Relaxed crystal structures

NiPdH2 (R-3m), relaxed in r2SCAN:
{"group": "R-3m", "cell": {"a": 2.76, "c": 13.618}, "sites": [["Ni", "3a", 0, 0, 0], ["Pd", "3b", 0, 0, 0.5], ["H", "6c", 0, 0, 0.27]]}

RuZnH2 (R-3m), relaxed in r2SCAN:
{"group": "R-3m", "cell": {"a": 2.965, "c": 13.147}, "sites": [["Ru", "3a", 0, 0, 0], ["Zn", "3b", 0, 0, 0.5], ["H", "6c", 0, 0, 0.2817]]}
